Relaxed structures from a DFT study of CF2 adsorbed on Si(100)-(2×1), with one Cl on each dimer atom

They can include metastable forms and reference structures, such as a clean host or a free molecule. Learned potentials proposed many of the starting structures, and made any amorphous part.

A slab (CCl8F2H16Si56), relaxed in r2SCAN+rVV10 with the first 32 atoms held:
83
Lattice="10.8715 0 0 0 10.8715 0 0 0 28" pbc="T T F"
H 0.805 0.805 5.004
H 6.24 0.804 5
H 1.913 1.913 5.004
H 7.35 1.914 5
H 3.523 3.523 5.004
H 8.958 3.522 5
H 4.63 4.63 5.004
H 10.068 4.632 5
H 0.804 6.24 5
H 6.241 6.241 5.004
H 7.348 7.348 5.004
H 1.914 7.35 5
H 3.522 8.958 5
H 8.959 8.959 5.004
H 4.632 10.068 5
H 10.066 10.066 5.004
Si 0 0 5.927
Si 5.436 0 5.927
Si 2.718 2.718 5.927
Si 8.154 2.718 5.927
Si 0 5.436 5.927
Si 5.436 5.436 5.927
Si 2.718 8.154 5.927
Si 8.154 8.154 5.927
Si 4.077 1.359 7.286
Si 9.513 1.359 7.286
Si 1.359 4.077 7.286
Si 6.795 4.077 7.286
Si 4.077 6.795 7.286
Si 9.513 6.795 7.286
Si 1.359 9.513 7.286
Si 6.795 9.513 7.286
Si 8.132 0.022 8.643
Si 5.458 2.696 8.643
Si 10.85 2.739 8.643
Si 8.176 5.414 8.643
Si 2.696 5.458 8.643
Si 0.022 8.133 8.643
Si 5.414 8.176 8.643
Si 2.74 10.85 8.643
Si 1.359 1.359 9.923
Si 4.077 4.077 9.921
Si 6.796 6.795 9.921
Si 9.513 9.513 9.923
Si 6.795 1.359 10.077
Si 9.513 4.076 10.077
Si 1.359 6.795 10.077
Si 4.077 9.513 10.077
Si 0 0 11.246
Si 2.719 2.718 11.245
Si 5.437 5.436 11.241
Si 8.154 8.154 11.244
Si 5.436 0 11.475
Si 8.154 2.717 11.474
Si -0.001 5.436 11.473
Si 2.717 8.155 11.473
Si 9.578 1.293 12.728
Si 4.011 1.424 12.726
Si 1.424 4.012 12.724
Si 6.728 4.142 12.723
Si 4.144 6.73 12.72
Si 9.447 6.861 12.725
Si 6.862 9.448 12.726
Si 1.293 9.577 12.728
Si 2.215 0.503 13.94
Si 0.505 2.215 13.937
Si 4.932 3.222 13.937
Si 3.223 4.934 13.931
Si 7.647 5.94 13.934
Si 5.938 7.651 13.936
Si 10.37 8.653 13.943
Si 8.659 10.366 13.942
Cl 2.708 0.008 15.876
Cl 0.012 2.719 15.874
Cl 5.425 2.729 15.874
Cl 8.14 5.441 15.869
Cl 2.738 5.452 15.867
Cl 5.441 8.147 15.871
Cl 10.869 8.144 15.873
Cl 8.162 10.865 15.876
F 10.476 5.347 18.096
C 0.845 5.47 18.485
F 1.216 4.256 18.785

A slab (CCl8F2H16Si56), relaxed in r2SCAN+rVV10 with the first 32 atoms held:
83
Lattice="10.8715 0 0 0 10.8715 0 0 0 28" pbc="T T F"
H 0.805 0.805 5.004
H 6.24 0.804 5
H 1.913 1.913 5.004
H 7.35 1.914 5
H 3.523 3.523 5.004
H 8.958 3.522 5
H 4.63 4.63 5.004
H 10.068 4.632 5
H 0.804 6.24 5
H 6.241 6.241 5.004
H 7.348 7.348 5.004
H 1.914 7.35 5
H 3.522 8.958 5
H 8.959 8.959 5.004
H 4.632 10.068 5
H 10.066 10.066 5.004
Si 0 0 5.927
Si 5.436 0 5.927
Si 2.718 2.718 5.927
Si 8.154 2.718 5.927
Si 0 5.436 5.927
Si 5.436 5.436 5.927
Si 2.718 8.154 5.927
Si 8.154 8.154 5.927
Si 4.077 1.359 7.286
Si 9.513 1.359 7.286
Si 1.359 4.077 7.286
Si 6.795 4.077 7.286
Si 4.077 6.795 7.286
Si 9.513 6.795 7.286
Si 1.359 9.513 7.286
Si 6.795 9.513 7.286
Si 8.132 0.022 8.643
Si 5.458 2.696 8.642
Si 10.85 2.74 8.643
Si 8.176 5.414 8.642
Si 2.696 5.458 8.642
Si 0.022 8.132 8.643
Si 5.414 8.176 8.643
Si 2.739 10.85 8.643
Si 1.359 1.359 9.922
Si 4.077 4.077 9.921
Si 6.795 6.795 9.921
Si 9.513 9.512 9.922
Si 6.795 1.359 10.076
Si 9.513 4.077 10.077
Si 1.359 6.795 10.077
Si 4.077 9.513 10.076
Si 0 0 11.244
Si 2.717 2.719 11.243
Si 5.436 5.437 11.243
Si 8.154 8.154 11.244
Si 5.436 0 11.473
Si 8.154 2.717 11.472
Si 0 5.436 11.473
Si 2.718 8.154 11.474
Si 9.578 1.294 12.725
Si 4.01 1.423 12.723
Si 1.424 4.011 12.725
Si 6.731 4.144 12.722
Si 4.142 6.729 12.724
Si 9.447 6.86 12.724
Si 6.86 9.447 12.724
Si 1.294 9.579 12.726
Si 2.212 0.506 13.938
Si 0.5 2.217 13.94
Si 4.932 3.222 13.929
Si 3.221 4.932 13.937
Si 7.65 5.94 13.937
Si 5.939 7.65 13.936
Si 10.368 8.657 13.937
Si 8.657 10.367 13.937
Cl 2.712 0.019 15.876
Cl 0.012 2.713 15.873
Cl 5.44 2.721 15.865
Cl 2.73 5.423 15.875
Cl 8.142 5.443 15.873
Cl 5.442 8.146 15.872
Cl 10.867 8.159 15.871
Cl 8.159 10.861 15.873
C 3.01 2.793 18.443
F 3.652 1.692 18.729
F 3.823 3.748 18.806

A slab (CCl8F2H16Si56), relaxed in r2SCAN+rVV10 with the first 32 atoms held:
83
Lattice="10.8715 0 0 0 10.8715 0 0 0 28" pbc="T T F"
H 0.805 0.805 5.004
H 6.24 0.804 5
H 1.913 1.913 5.004
H 7.35 1.914 5
H 3.523 3.523 5.004
H 8.958 3.522 5
H 4.63 4.63 5.004
H 10.068 4.632 5
H 0.804 6.24 5
H 6.241 6.241 5.004
H 7.348 7.348 5.004
H 1.914 7.35 5
H 3.522 8.958 5
H 8.959 8.959 5.004
H 4.632 10.068 5
H 10.066 10.066 5.004
Si 0 0 5.927
Si 5.436 0 5.927
Si 2.718 2.718 5.927
Si 8.154 2.718 5.927
Si 0 5.436 5.927
Si 5.436 5.436 5.927
Si 2.718 8.154 5.927
Si 8.154 8.154 5.927
Si 4.077 1.359 7.286
Si 9.513 1.359 7.286
Si 1.359 4.077 7.286
Si 6.795 4.077 7.286
Si 4.077 6.795 7.286
Si 9.513 6.795 7.286
Si 1.359 9.513 7.286
Si 6.795 9.513 7.286
Si 8.132 0.022 8.643
Si 5.458 2.696 8.643
Si 10.85 2.74 8.643
Si 8.176 5.414 8.642
Si 2.696 5.457 8.643
Si 0.022 8.132 8.643
Si 5.414 8.176 8.643
Si 2.74 10.85 8.643
Si 1.359 1.36 9.923
Si 4.077 4.077 9.922
Si 6.795 6.795 9.921
Si 9.513 9.513 9.922
Si 6.795 1.359 10.077
Si 9.512 4.077 10.077
Si 1.359 6.795 10.077
Si 4.077 9.513 10.077
Si 0 0.001 11.245
Si 2.718 2.719 11.245
Si 5.437 5.436 11.243
Si 8.153 8.154 11.243
Si 5.436 0 11.474
Si 8.153 2.718 11.475
Si 0 5.435 11.474
Si 2.719 8.153 11.473
Si 9.578 1.293 12.726
Si 4.012 1.426 12.725
Si 1.425 4.013 12.726
Si 6.728 4.142 12.725
Si 4.142 6.727 12.722
Si 9.446 6.859 12.723
Si 6.86 9.447 12.725
Si 1.293 9.576 12.724
Si 2.213 0.504 13.933
Si 0.503 2.215 13.938
Si 4.93 3.224 13.94
Si 3.22 4.936 13.942
Si 7.649 5.939 13.937
Si 5.938 7.649 13.935
Si 10.367 8.655 13.935
Si 8.657 10.367 13.938
Cl 2.715 0.012 15.873
Cl 0.012 2.71 15.875
Cl 5.429 2.725 15.874
Cl 8.147 5.445 15.873
Cl 2.727 5.456 15.868
Cl 5.438 8.146 15.87
Cl 10.869 8.153 15.867
Cl 8.163 10.861 15.874
C 2.474 8.262 18.345
F 3.601 8.901 18.508
F 1.558 9.116 18.71

A slab (CCl8F2H16Si56), relaxed in r2SCAN+rVV10 with the first 32 atoms held:
83
Lattice="10.8715 0 0 0 10.8715 0 0 0 28" pbc="T T F"
H 0.805 0.805 5.004
H 6.24 0.804 5
H 1.913 1.913 5.004
H 7.35 1.914 5
H 3.523 3.523 5.004
H 8.958 3.522 5
H 4.63 4.63 5.004
H 10.068 4.632 5
H 0.804 6.24 5
H 6.241 6.241 5.004
H 7.348 7.348 5.004
H 1.914 7.35 5
H 3.522 8.958 5
H 8.959 8.959 5.004
H 4.632 10.068 5
H 10.066 10.066 5.004
Si 0 0 5.927
Si 5.436 0 5.927
Si 2.718 2.718 5.927
Si 8.154 2.718 5.927
Si 0 5.436 5.927
Si 5.436 5.436 5.927
Si 2.718 8.154 5.927
Si 8.154 8.154 5.927
Si 4.077 1.359 7.286
Si 9.513 1.359 7.286
Si 1.359 4.077 7.286
Si 6.795 4.077 7.286
Si 4.077 6.795 7.286
Si 9.513 6.795 7.286
Si 1.359 9.513 7.286
Si 6.795 9.513 7.286
Si 8.132 0.022 8.643
Si 5.458 2.696 8.643
Si 10.85 2.74 8.643
Si 8.176 5.414 8.643
Si 2.696 5.458 8.643
Si 0.022 8.132 8.643
Si 5.414 8.176 8.642
Si 2.74 10.85 8.643
Si 1.359 1.359 9.922
Si 4.077 4.077 9.922
Si 6.795 6.795 9.922
Si 9.513 9.513 9.922
Si 6.795 1.359 10.077
Si 9.513 4.077 10.077
Si 1.359 6.795 10.077
Si 4.077 9.512 10.077
Si 0 0 11.244
Si 2.718 2.719 11.244
Si 5.436 5.437 11.243
Si 8.154 8.154 11.245
Si 5.436 0 11.473
Si 8.155 2.717 11.473
Si 0 5.436 11.474
Si 2.718 8.154 11.474
Si 9.579 1.294 12.725
Si 4.01 1.423 12.723
Si 1.424 4.01 12.726
Si 6.731 4.143 12.722
Si 4.143 6.729 12.725
Si 9.447 6.86 12.725
Si 6.861 9.447 12.725
Si 1.294 9.579 12.725
Si 2.213 0.505 13.939
Si 0.501 2.216 13.942
Si 4.931 3.222 13.93
Si 3.221 4.933 13.938
Si 7.65 5.939 13.938
Si 5.939 7.65 13.938
Si 10.368 8.657 13.938
Si 8.658 10.368 13.938
Cl 2.716 0.006 15.872
Cl 0.007 2.713 15.873
Cl 5.444 2.723 15.866
Cl 2.731 5.426 15.875
Cl 8.145 5.442 15.873
Cl 5.442 8.146 15.873
Cl 10.867 8.16 15.872
Cl 8.161 10.864 15.873
C 3.065 2.744 18.365
F 3.76 1.688 18.691
F 3.788 3.75 18.776
